Relaxed crystal structures

Ag2EuSiSe4 (I222), relaxed in r2SCAN+rVV10:
{"group": "I222", "cell": {"a": 7.057, "b": 7.095, "c": 7.704}, "sites": [["Ag", "4i", 0, 0, 0.192], ["Eu", "2b", 0.5, 0, 0], ["Si", "2d", 0, 0.5, 0], ["Se", "8k", 0.1913, 0.3133, 0.1648]]}

Eu2SiSe4 (P21), relaxed in r2SCAN+rVV10:
{"group": "P2_1", "cell": {"a": 6.78, "b": 6.991, "c": 8.269, "beta": 107.99}, "sites": [["Eu", "2a", 0.2206, 0, 0.0527], ["Eu", "2a", 0.2603, 0.9905, 0.5665], ["Si", "2a", 0.2257, 0.5315, 0.8019], ["Se", "2a", 0.0186, 0.2668, 0.2654], ["Se", "2a", 0.0257, 0.2643, 0.7475], ["Se", "2a", 0.4036, 0.5676, 0.081], ["Se", "2a", 0.4185, 0.5568, 0.6216]]}

EuSe (Fm-3m), relaxed in r2SCAN+rVV10:
{"group": "Fm-3m", "cell": {"a": 6.078}, "sites": [["Eu", "4a", 0, 0, 0], ["Se", "4b", 0.5, 0.5, 0.5]]}

EuSe (Fm-3m), relaxed in HSE06:
{"group": "Fm-3m", "cell": {"a": 6.213}, "sites": [["Eu", "4a", 0, 0, 0], ["Se", "4b", 0.5, 0.5, 0.5]]}

EuSe2 (I4/mcm), relaxed in r2SCAN+rVV10:
{"group": "I4/mcm", "cell": {"a": 6.342, "c": 7.62}, "sites": [["Eu", "4a", 0, 0, 0.25], ["Se", "8h", 0.1367, 0.6367, 0]]}

Eu2SiSe4 (I-42d), relaxed in r2SCAN+rVV10:
{"group": "I-42d", "cell": {"a": 10.124, "c": 8.55}, "sites": [["Eu", "8d", 0.2406, 0.25, 0.125], ["Si", "4a", 0, 0, 0], ["Se", "16e", 0.1871, 0.9589, 0.142]]}

EuSiSe3 (P-1), relaxed in r2SCAN+rVV10:
{"group": "P-1", "cell": {"a": 6.467, "b": 8.252, "c": 7.353, "alpha": 109.36, "beta": 123.82, "gamma": 100.43}, "sites": [["Eu", "2i", 0.5359, 0.754, 0.2544], ["Si", "2i", 0.131, 0.1696, 0.9875], ["Se", "2i", -0.0716, 0.1487, 0.1649], ["Se", "2i", 0.572, 0.3942, 0.2574], ["Se", "2i", 0.8742, 0.2036, 0.6491]]}

EuSiSe3 (P21), relaxed in r2SCAN+rVV10:
{"group": "P2_1", "cell": {"a": 6.853, "b": 5.773, "c": 7.615, "beta": 112.4}, "sites": [["Eu", "2a", 0.5393, 0, 0.2391], ["Si", "2a", 1.0194, 0.3983, 0.142], ["Se", "2a", 1.032, -0.0015, 0.1684], ["Se", "2a", 0.3425, 0.5022, 0.3363], ["Se", "2a", 0.7286, 0.4886, 0.1981]]}

Eu3Si2Se6 (C2/m), relaxed in r2SCAN+rVV10:
{"group": "C2/m", "cell": {"a": 7.005, "b": 12.257, "c": 7.789, "beta": 103.72}, "sites": [["Eu", "4g", 0, 0.3302, 0], ["Eu", "2d", 0, 0.5, 0.5], ["Si", "4i", 0.0426, 0, 0.1537], ["Se", "4i", 0.7486, 0, 0.2333], ["Se", "8j", 0.2199, 0.1542, 0.2511]]}
